Relaxed structures: F-43m BeTe(100) on I41/a SrZnF4(001)

2 cells of BeTe(100) on 1 of SrZnF4(001), with [001] along [100]; the film is strained by −3.9% and −3.9% in the plane and +3.2% along its normal. The learned potential PET-MAD placed the film on the substrate, for up to three pairs of terminations. DFT then relaxed up to 6 Å on each side of the interface, with the rest of the substrate held and the rest of the film rigid, and the same atoms of each slab alone.

The interface (14 Be, 28 F, 7 Sr, 14 Te and 7 Zn atoms), relaxed in r2SCAN+rVV10:
70
Lattice="5.4266 0 0 0 5.4266 0 0 0 53.76" pbc="T T F"
F 4.369 1.279 7.376
F 1.059 4.148 7.377
Zn 5.425 0 8.274
Sr 2.713 2.712 8.33
F 1.378 0.928 9.274
F 4.059 4.487 9.282
F 4.037 1.826 10.243
F 1.401 3.589 10.248
Zn 0 2.714 11.219
Sr 2.713 5.425 11.204
F 0.899 1.335 12.205
F 4.529 4.092 12.206
F 3.623 1.348 13.106
F 1.803 4.079 13.106
Sr 0 0 14.108
Zn 2.713 2.713 14.108
F 1.348 1.803 15.111
F 4.079 3.623 15.111
F 4.079 0.91 15.993
F 1.348 4.517 15.993
Zn 2.713 0 16.996
Sr 0 2.713 16.996
F 1.803 1.366 17.998
F 3.623 4.061 17.998
F 4.517 1.366 18.881
F 0.91 4.061 18.881
Zn 0 0 19.884
Sr 2.713 2.713 19.884
F 1.366 0.91 20.886
F 4.061 4.517 20.886
F 4.094 1.789 21.764
F 1.327 3.64 21.761
Sr 2.712 5.425 22.743
Zn 5.424 2.716 22.797
F 1.233 1.631 23.825
F 4.189 3.794 23.835
F 3.902 1.184 24.572
F 1.516 4.237 24.568
Zn 2.706 2.708 24.906
Sr 5.415 5.414 26.153
F 1.804 1.852 26.506
F 3.598 3.556 26.512
Be 2.7 2.701 27.569
Te 4.104 1.288 28.831
Te 1.292 4.11 28.833
Be 5.411 2.698 30.266
Be 2.698 5.412 30.271
Te 1.345 1.346 31.729
Te 4.052 4.051 31.729
Be 2.698 2.698 33.173
Be 5.412 5.412 33.166
Te 4.055 1.342 34.626
Te 1.342 4.055 34.626
Be 5.412 2.698 36.081
Be 2.698 5.412 36.081
Te 1.342 1.342 37.538
Te 4.055 4.055 37.538
Be 2.698 2.698 38.993
Be 5.412 5.412 38.993
Te 4.055 1.342 40.449
Te 1.342 4.055 40.449
Be 5.412 2.698 41.905
Be 2.698 5.412 41.905
Te 4.064 4.044 43.342
Te 1.321 1.361 43.387
Be 2.76 2.706 44.907
Be 5.402 5.348 44.905
Be 0.199 2.481 45.487
Te 3.974 1.207 46.369
Te 1.467 4.131 46.375

The strained slab of F-43m BeTe(100) alone (14 Be and 14 Te atoms), relaxed in r2SCAN+rVV10:
28
Lattice="5.4266 0 0 0 5.4266 0 0 0 30.72" pbc="T T F"
Te 4.203 1.265 6.53
Te 1.265 4.203 6.53
Be 2.964 2.964 7.28
Be 2.697 0.058 8.015
Be 0.058 2.696 8.014
Te 4.049 4.047 9.527
Te 1.358 1.356 9.561
Be 0.004 0 10.99
Be 2.704 2.7 10.998
Te 4.058 1.341 12.441
Te 1.345 4.054 12.441
Be 5.415 2.697 13.897
Be 2.701 5.41 13.897
Te 1.345 1.341 15.353
Te 4.058 4.054 15.353
Be 2.701 2.697 16.809
Be 5.415 5.41 16.809
Te 4.058 1.341 18.265
Te 1.345 4.054 18.265
Be 5.415 2.697 19.721
Be 2.701 5.41 19.721
Te 1.324 1.36 21.203
Te 4.067 4.043 21.158
Be 2.763 2.704 22.723
Be 5.406 5.346 22.721
Be 0.202 2.48 23.303
Te 3.977 1.206 24.185
Te 1.47 4.13 24.191

The interface (14 Be, 28 F, 7 Sr, 14 Te and 7 Zn atoms), relaxed in r2SCAN+rVV10:
70
Lattice="5.4266 0 0 0 5.4266 0 0 0 53.76" pbc="T T F"
F 4.369 1.279 6.64
F 1.059 4.148 6.641
Zn 5.425 0 7.539
Sr 2.713 2.712 7.594
F 1.378 0.928 8.538
F 4.059 4.487 8.546
F 4.037 1.826 9.507
F 1.401 3.589 9.512
Zn 0 2.714 10.483
Sr 2.713 5.425 10.468
F 0.899 1.335 11.469
F 4.529 4.092 11.47
F 3.623 1.348 12.37
F 1.803 4.079 12.37
Sr 0 0 13.372
Zn 2.713 2.713 13.372
F 1.348 1.803 14.375
F 4.079 3.623 14.375
F 4.079 0.91 15.258
F 1.348 4.517 15.258
Zn 2.713 0 16.26
Sr 0 2.713 16.26
F 1.803 1.366 17.262
F 3.623 4.061 17.262
F 4.517 1.366 18.145
F 0.91 4.061 18.145
Zn 0 0 19.148
Sr 2.713 2.713 19.148
F 1.366 0.91 20.15
F 4.061 4.517 20.15
F 1.247 3.622 20.958
F 4.101 1.877 21.095
Sr 2.705 5.41 21.968
Zn 0.011 2.772 22.203
F 1.149 1.473 23.105
F 4.097 3.788 23.321
F 1.362 4.074 23.529
F 3.858 1.209 23.763
Zn 2.612 2.629 24.358
Sr 5.333 5.241 25.167
F 3.197 0.013 26.315
Te 1.477 2.358 26.553
F 5.113 4.845 27.531
Be 3.048 0.676 27.669
Be 0.402 3.784 28.264
Te 4.548 2.082 29.338
Te 2.014 4.908 29.533
Be 0.558 0.839 30.868
Be 3.335 3.471 30.902
Te 1.924 2.17 32.34
Te 4.668 4.871 32.334
Be 3.296 0.807 33.786
Be 0.583 3.521 33.786
Te 4.653 2.164 35.242
Te 1.94 4.877 35.242
Be 0.583 0.807 36.698
Be 3.296 3.521 36.698
Te 1.94 2.164 38.154
Te 4.653 4.877 38.154
Be 3.296 0.807 39.609
Be 0.583 3.521 39.609
Te 4.653 2.164 41.066
Te 1.94 4.877 41.066
Be 0.602 0.786 42.517
Be 3.273 3.541 42.516
Te 1.938 2.163 43.984
Te 4.65 4.877 43.983
Be 3.659 1.172 45.301
Be 0.212 3.154 45.298
Te 4.64 2.172 47.088

The strained slab of F-43m BeTe(100) alone (14 Be and 14 Te atoms), relaxed in r2SCAN+rVV10:
28
Lattice="5.4266 0 0 0 5.4266 0 0 0 34.56" pbc="T T F"
Te 1.914 2.15 6.887
Be 2.917 1.151 8.664
Be 0.914 3.154 8.664
Te 4.628 2.153 10.002
Te 1.915 4.865 10.002
Be 0.539 0.776 11.472
Be 3.29 3.527 11.472
Te 1.914 2.152 12.901
Te 4.627 4.865 12.928
Be 3.27 0.795 14.362
Be 0.556 3.508 14.362
Te 4.626 2.151 15.818
Te 1.913 4.864 15.818
Be 0.556 0.795 17.274
Be 3.27 3.508 17.274
Te 1.913 2.151 18.73
Te 4.626 4.864 18.73
Be 3.27 0.795 20.186
Be 0.556 3.508 20.186
Te 4.626 2.151 21.642
Te 1.913 4.864 21.642
Be 0.575 0.774 23.093
Be 3.247 3.528 23.093
Te 1.912 2.151 24.56
Te 4.623 4.864 24.559
Be 3.632 1.159 25.878
Be 0.185 3.141 25.874
Te 4.613 2.159 27.664
